Relaxed structures from a DFT study of interstitial B at the perfect 60° dislocation in Si (Fd-3m)

They can include metastable forms and reference structures, such as a clean host or a free molecule. Learned potentials proposed many of the starting structures, and made any amorphous part.

The defect in the dipole's cell (BSi576, charge -1), relaxed in r2SCAN:
577
Lattice="18.2425 -18.9558 -1.0481 21.6862 18.9558 0.6063 0 0 15.3992" pbc="T T T"
Si 23.892 -0.402 -0.209
Si 26.045 0.454 -0.231
Si 17.635 -2.757 -0.069
Si 19.829 -16.198 0.019
Si 22.113 -15.403 0.027
Si 20.049 -6.721 0.048
Si 22.259 -5.926 0.042
Si 15.484 -3.59 0.004
Si 22.106 -3.559 -0.044
Si 24.314 -2.747 -0.03
Si 15.476 -15.421 0.074
Si 15.634 -13.071 0.147
Si 22.277 -13.034 0.074
Si 24.55 -12.274 0.11
Si 17.841 -12.245 0.094
Si 17.89 -9.886 0.111
Si 24.593 -9.879 0.103
Si 20.101 -9.084 0.082
Si 26.837 -6.655 0.107
Si 15.646 -5.941 0.088
Si 29.077 -3.311 0.108
Si 11.297 -3.176 0.146
Si 13.546 -9.132 0.187
Si 26.849 -9.081 0.158
Si 13.504 -6.817 0.152
Si 29.089 -5.764 0.165
Si 31.511 -2.624 0.348
Si 10.893 -0.928 0.33
Si 11.349 -9.858 0.36
Si 9.124 -6.141 0.491
Si 38.8 -0.416 0.526
Si 34.473 0.428 0.517
Si 6.907 -6.777 0.618
Si 9.142 -3.856 0.591
Si 32.2 -0.324 0.554
Si 4.986 -2.752 0.76
Si 34.939 2.756 0.752
Si 33.034 6.797 0.912
Si 5.431 -0.416 0.973
Si 7.706 0.308 1.039
Si 1.15 0.414 0.982
Si 30.807 3.974 1.015
Si 8.401 2.616 1.132
Si 30.807 6.234 1.095
Si 28.596 9.876 1.164
Si 28.696 3.135 1.337
Si 10.847 3.286 1.336
Si 10.845 5.739 1.289
Si 13.099 6.631 1.349
Si 26.481 6.747 1.281
Si 13.087 9.056 1.301
Si 26.418 9.082 1.28
Si 15.371 12.28 1.343
Si 24.304 13.058 1.343
Si 29.262 0.912 1.415
Si 24.489 3.573 1.449
Si 17.688 5.911 1.417
Si 24.316 5.924 1.379
Si 19.9 6.708 1.415
Si 19.841 9.074 1.388
Si 15.338 9.876 1.353
Si 22.054 9.875 1.366
Si 22.094 12.236 1.389
Si 17.649 13.04 1.395
Si 17.797 15.415 1.437
Si 24.452 15.412 1.417
Si 15.634 2.725 1.482
Si 22.335 2.743 1.514
Si 17.844 3.545 1.497
Si 20.098 16.198 1.467
Si 16.125 0.388 1.649
Si 13.984 -0.455 1.667
Si 20.565 -0.411 1.703
Si 27.294 -0.278 1.71
Si 22.749 0.401 1.697
Si 18.761 -3.564 1.874
Si 25.552 -3.494 1.925
Si 14.38 -2.804 1.924
Si 20.945 -2.759 1.858
Si 16.514 -16.233 1.977
Si 18.754 -15.399 1.951
Si 18.928 -13.037 2.008
Si 21.168 -12.237 1.998
Si 21.221 -9.869 2.005
Si 16.8 -9.089 2.043
Si 23.459 -9.08 2.017
Si 16.741 -6.737 2.014
Si 23.423 -6.698 1.977
Si 18.925 -5.924 1.965
Si 25.659 -5.881 2.01
Si 27.798 -2.61 1.979
Si 14.588 -12.246 2.085
Si 14.617 -9.912 2.106
Si 27.975 -9.925 2.102
Si 30.225 -6.621 2.119
Si 12.436 -6.18 2.13
Si 12.366 -3.899 2.05
Si 32.513 -5.881 2.233
Si 10.237 -9.151 2.324
Si 32.631 -3.495 2.269
Si 34.973 -2.753 2.342
Si 10.23 -6.853 2.378
Si 35.469 -0.418 2.444
Si 37.75 0.386 2.46
Si 31.32 0.7 2.491
Si 5.863 -5.967 2.568
Si 8.121 -2.95 2.551
Si 5.934 -3.639 2.657
Si 33.986 3.642 2.709
Si 10.847 -0.893 2.775
Si 31.793 2.975 2.827
Si 34.071 5.967 2.802
Si 2.186 -0.4 2.906
Si 4.476 0.403 2.942
Si 8.568 -0.669 2.959
Si 4.955 2.74 2.999
Si 7.302 3.462 3.06
Si 7.423 5.853 3.091
Si 29.705 6.878 3.052
Si 29.69 9.17 3.079
Si 27.555 6.043 3.235
Si 9.712 6.595 3.191
Si 11.963 9.9 3.208
Si 25.326 9.905 3.203
Si 25.348 12.239 3.249
Si 12.157 2.624 3.314
Si 27.655 3.721 3.34
Si 14.293 5.875 3.293
Si 21.022 5.915 3.345
Si 16.527 6.694 3.325
Si 23.208 6.724 3.303
Si 16.482 9.076 3.287
Si 23.144 9.078 3.284
Si 18.72 9.868 3.309
Si 18.762 12.24 3.319
Si 21.007 13.033 3.322
Si 19.01 2.749 3.442
Si 25.573 2.792 3.399
Si 14.405 3.493 3.371
Si 21.196 3.555 3.422
Si 21.173 15.395 3.382
Si 23.423 16.218 3.368
Si 12.696 0.306 3.495
Si 17.235 -0.421 3.615
Si 23.965 -0.385 3.646
Si 19.402 0.401 3.599
Si 26.145 0.485 3.637
Si 15.492 -3.598 3.85
Si 22.118 -3.55 3.801
Si 17.638 -2.764 3.788
Si 24.333 -2.736 3.818
Si 19.815 -16.198 3.867
Si 15.481 -15.426 3.921
Si 22.101 -15.396 3.874
Si 22.271 -13.03 3.921
Si 17.846 -12.248 3.945
Si 20.104 -9.082 3.93
Si 20.054 -6.716 3.893
Si 15.641 -5.952 3.944
Si 22.267 -5.918 3.888
Si 11.22 -2.992 3.86
Si 15.638 -13.071 3.989
Si 24.546 -12.268 3.955
Si 17.893 -9.887 3.96
Si 24.594 -9.875 3.951
Si 26.85 -9.076 4.006
Si 26.841 -6.65 3.958
Si 29.092 -5.762 4.017
Si 29.087 -3.31 3.967
Si 13.545 -9.176 4.064
Si 13.513 -6.866 4.056
Si 11.339 -9.899 4.214
Si 31.518 -2.648 4.191
Si 9.134 -6.09 4.33
Si 9.134 -3.792 4.416
Si 38.783 -0.424 4.377
Si 32.143 -0.33 4.358
Si 34.446 0.41 4.386
Si 6.92 -6.751 4.471
Si 5.006 -2.748 4.626
Si 34.945 2.742 4.593
Si 1.12 0.416 4.823
Si 30.812 3.777 4.827
Si 33.018 6.749 4.762
Si 5.535 -0.425 4.862
Si 30.809 6.077 4.907
Si 7.88 0.288 4.977
Si 8.437 2.623 4.992
Si 28.601 9.897 5.029
Si 10.853 5.744 5.142
Si 26.436 6.856 5.123
Si 26.397 9.166 5.125
Si 10.864 3.295 5.194
Si 24.307 5.943 5.229
Si 13.104 6.632 5.199
Si 13.091 9.056 5.152
Si 19.836 9.077 5.237
Si 15.349 9.852 5.21
Si 22.051 9.878 5.216
Si 15.393 12.241 5.207
Si 22.09 12.24 5.241
Si 24.305 13.054 5.199
Si 15.621 2.724 5.327
Si 28.718 2.948 5.289
Si 17.836 3.542 5.344
Si 24.464 3.589 5.312
Si 17.68 5.911 5.266
Si 19.894 6.71 5.264
Si 17.661 13.02 5.256
Si 17.824 15.389 5.31
Si 24.463 15.411 5.277
Si 20.106 16.188 5.324
Si 22.316 2.756 5.364
Si 13.85 -0.502 5.489
Si 20.57 -0.409 5.532
Si 16.017 0.376 5.482
Si 22.737 0.413 5.514
Si 18.766 -3.568 5.725
Si 20.949 -2.758 5.704
Si 27.273 -0.295 5.654
Si 16.507 -16.229 5.837
Si 18.751 -15.402 5.808
Si 23.419 -6.704 5.827
Si 18.932 -5.927 5.814
Si 12.292 -3.734 5.812
Si 25.547 -3.502 5.776
Si 14.38 -2.81 5.761
Si 27.79 -2.625 5.836
Si 18.927 -13.041 5.861
Si 14.596 -12.271 5.938
Si 21.167 -12.241 5.851
Si 21.219 -9.872 5.856
Si 16.802 -9.092 5.892
Si 23.457 -9.084 5.867
Si 16.749 -6.738 5.863
Si 12.385 -6.059 5.944
Si 25.652 -5.887 5.861
Si 14.631 -9.945 5.965
Si 27.976 -9.922 5.95
Si 30.227 -6.623 5.969
Si 32.52 -5.897 6.074
Si 32.643 -3.517 6.107
Si 10.24 -9.139 6.16
Si 10.219 -6.837 6.215
Si 34.977 -2.756 6.194
Si 35.467 -0.417 6.309
Si 37.752 0.387 6.319
Si 31.339 0.644 6.277
Si 5.875 -5.948 6.421
Si 8.182 -2.947 6.425
Si 5.976 -3.62 6.52
Si 29.059 0.905 6.546
Si 34.008 3.625 6.558
Si 2.166 -0.399 6.73
Si 4.436 0.416 6.748
Si 31.834 2.907 6.681
Si 34.077 5.951 6.652
Si 4.952 2.747 6.837
Si 8.77 -0.725 6.918
Si 7.301 3.477 6.898
Si 7.421 5.864 6.934
Si 29.736 6.806 6.877
Si 29.714 9.119 6.91
Si 27.516 6.169 7.048
Si 9.711 6.601 7.038
Si 27.61 3.892 7.092
Si 14.291 5.864 7.145
Si 16.483 9.065 7.148
Si 23.141 9.085 7.137
Si 11.964 9.899 7.057
Si 25.323 9.917 7.077
Si 25.356 12.252 7.111
Si 12.16 2.59 7.173
Si 25.586 2.799 7.228
Si 14.403 3.48 7.225
Si 21.018 5.918 7.196
Si 16.526 6.685 7.183
Si 23.203 6.731 7.156
Si 18.72 9.859 7.167
Si 18.762 12.23 7.183
Si 21.003 13.028 7.179
Si 21.166 15.389 7.242
Si 23.41 16.217 7.216
Si 19 2.749 7.291
Si 21.183 3.557 7.275
Si 17.226 -0.419 7.429
Si 12.759 0.277 7.42
Si 19.401 0.4 7.425
Si 23.83 -0.394 7.485
Si 25.966 0.449 7.472
Si 22.11 -3.557 7.649
Si 17.629 -2.761 7.629
Si 19.829 -16.201 7.717
Si 22.112 -15.403 7.725
Si 20.05 -6.721 7.745
Si 22.259 -5.922 7.737
Si 15.479 -3.596 7.703
Si 24.314 -2.731 7.66
Si 15.472 -15.427 7.788
Si 22.277 -13.034 7.772
Si 24.55 -12.273 7.808
Si 17.841 -12.248 7.796
Si 17.89 -9.888 7.81
Si 24.595 -9.878 7.801
Si 20.101 -9.084 7.78
Si 13.497 -6.832 7.849
Si 26.84 -6.653 7.806
Si 15.64 -5.949 7.786
Si 29.087 -3.315 7.814
Si 11.297 -3.176 7.845
Si 15.634 -13.075 7.851
Si 13.535 -9.151 7.882
Si 26.849 -9.079 7.856
Si 29.09 -5.766 7.866
Si 31.518 -2.671 8.006
Si 10.895 -0.927 8.03
Si 11.335 -9.884 8.053
Si 32.188 -0.381 8.144
Si 9.126 -6.138 8.19
Si 38.811 -0.422 8.229
Si 6.912 -6.782 8.31
Si 9.142 -3.853 8.29
Si 34.455 0.41 8.261
Si 4.983 -2.745 8.462
Si 34.932 2.746 8.466
B 28.908 0.999 8.645
Si 33.021 6.765 8.597
Si 5.431 -0.411 8.671
Si 7.707 0.308 8.738
Si 1.157 0.409 8.681
Si 30.824 3.709 8.676
Si 8.402 2.615 8.83
Si 30.837 6.029 8.765
Si 28.661 2.96 8.918
Si 28.599 9.868 8.851
Si 10.848 3.284 9.034
Si 10.845 5.735 8.986
Si 13.1 6.625 9.046
Si 26.436 6.832 9.005
Si 13.088 9.048 9
Si 26.396 9.144 8.994
Si 24.466 3.58 9.146
Si 17.685 5.911 9.121
Si 24.301 5.934 9.078
Si 19.897 6.709 9.119
Si 19.838 9.073 9.093
Si 15.344 9.855 9.065
Si 22.05 9.877 9.071
Si 15.381 12.249 9.067
Si 22.091 12.237 9.093
Si 17.654 13.025 9.114
Si 24.3 13.06 9.053
Si 24.451 15.413 9.122
Si 15.632 2.723 9.184
Si 22.314 2.751 9.21
Si 17.841 3.545 9.2
Si 17.804 15.397 9.178
Si 20.101 16.193 9.185
Si 27.378 -0.133 9.332
Si 13.985 -0.457 9.369
Si 20.53 -0.413 9.399
Si 16.126 0.387 9.352
Si 22.698 0.405 9.387
Si 18.759 -3.567 9.57
Si 25.563 -3.459 9.609
Si 14.379 -2.808 9.624
Si 20.941 -2.759 9.551
Si 30.657 0.566 9.592
Si 16.525 -16.222 9.685
Si 18.762 -15.394 9.652
Si 18.933 -13.031 9.708
Si 21.172 -12.234 9.697
Si 21.223 -9.864 9.703
Si 16.796 -9.092 9.74
Si 23.461 -9.075 9.714
Si 16.738 -6.74 9.712
Si 23.426 -6.689 9.671
Si 18.923 -5.926 9.662
Si 25.658 -5.863 9.701
Si 12.365 -3.904 9.748
Si 27.799 -2.535 9.653
Si 14.575 -12.252 9.785
Si 14.61 -9.917 9.804
Si 27.969 -9.937 9.798
Si 30.208 -6.646 9.817
Si 12.434 -6.186 9.828
Si 32.496 -5.884 9.936
Si 10.237 -9.162 10.017
Si 32.576 -3.494 9.967
Si 10.229 -6.862 10.074
Si 34.938 -2.748 10.063
Si 35.499 -0.421 10.15
Si 37.771 0.393 10.159
Si 5.863 -5.965 10.259
Si 8.122 -2.95 10.25
Si 5.935 -3.637 10.352
Si 33.946 3.638 10.407
Si 10.848 -0.895 10.475
Si 34.049 5.961 10.498
Si 2.192 -0.402 10.607
Si 4.479 0.404 10.643
Si 31.767 2.796 10.648
Si 8.569 -0.669 10.659
Si 4.955 2.74 10.698
Si 29.727 6.821 10.693
Si 29.702 9.124 10.742
Si 7.302 3.459 10.758
Si 7.42 5.848 10.788
Si 27.655 3.72 10.88
Si 27.559 6.038 10.88
Si 9.71 6.587 10.887
Si 11.959 9.884 10.903
Si 25.32 9.917 10.931
Si 12.156 2.622 11.015
Si 14.292 5.873 10.995
Si 16.527 6.689 11.034
Si 23.205 6.724 11.008
Si 16.483 9.07 11.001
Si 23.142 9.078 10.988
Si 18.721 9.861 11.019
Si 18.766 12.231 11.033
Si 25.347 12.247 10.964
Si 21.008 13.029 11.031
Si 19.008 2.748 11.146
Si 25.572 2.791 11.079
Si 14.405 3.491 11.073
Si 21.192 3.555 11.127
Si 21.019 5.915 11.05
Si 21.179 15.391 11.093
Si 23.426 16.217 11.076
Si 12.697 0.304 11.197
Si 26.097 0.469 11.248
Si 17.235 -0.421 11.322
Si 23.93 -0.388 11.305
Si 19.401 0.401 11.309
Si 15.493 -3.598 11.55
Si 22.115 -3.55 11.495
Si 17.64 -2.765 11.488
Si 24.327 -2.735 11.505
Si 19.82 -16.199 11.567
Si 22.101 -15.402 11.574
Si 15.534 -15.339 11.623
Si 22.265 -13.039 11.621
Si 17.866 -12.217 11.645
Si 24.573 -9.901 11.648
Si 20.111 -9.071 11.628
Si 20.056 -6.71 11.591
Si 26.784 -6.717 11.649
Si 15.642 -5.953 11.643
Si 22.267 -5.917 11.585
Si 28.935 -3.479 11.63
Si 11.22 -2.996 11.558
Si 30.698 -0.545 11.59
Si 15.661 -13.011 11.694
Si 24.536 -12.286 11.654
Si 17.902 -9.866 11.659
Si 26.821 -9.12 11.702
Si 29.009 -5.871 11.709
Si 13.543 -9.174 11.764
Si 13.513 -6.865 11.756
Si 31.246 -2.795 11.821
Si 11.339 -9.896 11.914
Si 9.135 -6.097 12.026
Si 9.135 -3.798 12.114
Si 38.795 -0.424 12.074
Si 34.599 0.587 12.057
Si 32.322 0.992 12.123
Si 6.922 -6.762 12.15
Si 5.011 -2.75 12.325
Si 35.021 2.869 12.304
Si 1.127 0.417 12.521
Si 30.806 3.855 12.521
Si 33.008 6.754 12.464
Si 5.535 -0.426 12.563
Si 30.786 6.137 12.617
Si 7.88 0.287 12.677
Si 8.436 2.622 12.692
Si 28.748 2.904 12.745
Si 28.606 9.885 12.693
Si 10.851 5.742 12.842
Si 26.469 6.798 12.816
Si 26.415 9.122 12.825
Si 10.862 3.293 12.894
Si 24.319 5.935 12.925
Si 13.102 6.631 12.9
Si 13.087 9.054 12.853
Si 19.84 9.071 12.944
Si 15.34 9.863 12.915
Si 22.054 9.874 12.922
Si 22.095 12.236 12.945
Si 15.378 12.26 12.913
Si 24.308 13.056 12.911
Si 29.241 0.605 13.003
Si 15.622 2.724 13.031
Si 24.477 3.582 13
Si 17.682 5.907 12.972
Si 19.896 6.705 12.971
Si 17.652 13.024 12.958
Si 17.81 15.394 13.01
Si 24.469 15.412 12.984
Si 20.099 16.191 13.024
Si 22.329 2.748 13.062
Si 17.839 3.539 13.051
Si 13.851 -0.502 13.192
Si 20.589 -0.409 13.239
Si 16.019 0.376 13.188
Si 22.765 0.407 13.215
Si 27.169 -0.35 13.265
Si 18.769 -3.568 13.425
Si 20.953 -2.76 13.404
Si 16.519 -16.216 13.528
Si 18.76 -15.397 13.506
Si 23.405 -6.715 13.528
Si 18.932 -5.928 13.514
Si 12.292 -3.734 13.512
Si 25.513 -3.532 13.477
Si 14.381 -2.81 13.461
Si 27.741 -2.669 13.522
Si 18.93 -13.035 13.561
Si 14.566 -12.282 13.643
Si 21.168 -12.242 13.551
Si 21.214 -9.874 13.557
Si 27.969 -9.927 13.65
Si 16.795 -9.097 13.593
Si 23.451 -9.094 13.568
Si 16.747 -6.74 13.564
Si 12.385 -6.059 13.644
Si 25.634 -5.913 13.56
Si 14.619 -9.952 13.668
Si 30.208 -6.629 13.662
Si 32.486 -5.834 13.757
Si 32.562 -3.414 13.773
Si 10.237 -9.143 13.862
Si 10.219 -6.84 13.915
Si 34.938 -2.711 13.859
Si 35.48 -0.382 13.976
Si 37.764 0.399 14.006
Si 5.882 -5.961 14.113
Si 8.184 -2.952 14.123
Si 5.98 -3.631 14.216
Si 33.914 3.586 14.274
Si 2.164 -0.396 14.432
Si 34.035 5.925 14.361
Si 4.436 0.413 14.45
Si 4.952 2.744 14.538
Si 31.67 2.971 14.464
Si 8.768 -0.727 14.618
Si 7.3 3.475 14.599
Si 7.418 5.861 14.634
Si 29.713 6.869 14.57
Si 29.692 9.163 14.603
Si 27.688 3.693 14.722
Si 27.564 6.019 14.712
Si 9.709 6.597 14.739
Si 30.596 0.904 14.846
Si 14.289 5.866 14.847
Si 16.48 9.069 14.846
Si 23.151 9.077 14.837
Si 11.96 9.896 14.758
Si 25.341 9.889 14.774
Si 25.367 12.231 14.811
Si 12.159 2.591 14.874
Si 25.593 2.783 14.924
Si 14.401 3.481 14.926
Si 21.03 5.912 14.897
Si 16.523 6.688 14.883
Si 23.217 6.723 14.855
Si 18.718 9.86 14.865
Si 18.762 12.231 14.877
Si 21.004 13.028 14.876
Si 21.17 15.39 14.935
Si 23.411 16.222 14.914
Si 19.014 2.747 14.994
Si 21.2 3.55 14.976
Si 17.238 -0.416 15.132
Si 12.756 0.277 15.12
Si 19.419 0.4 15.132
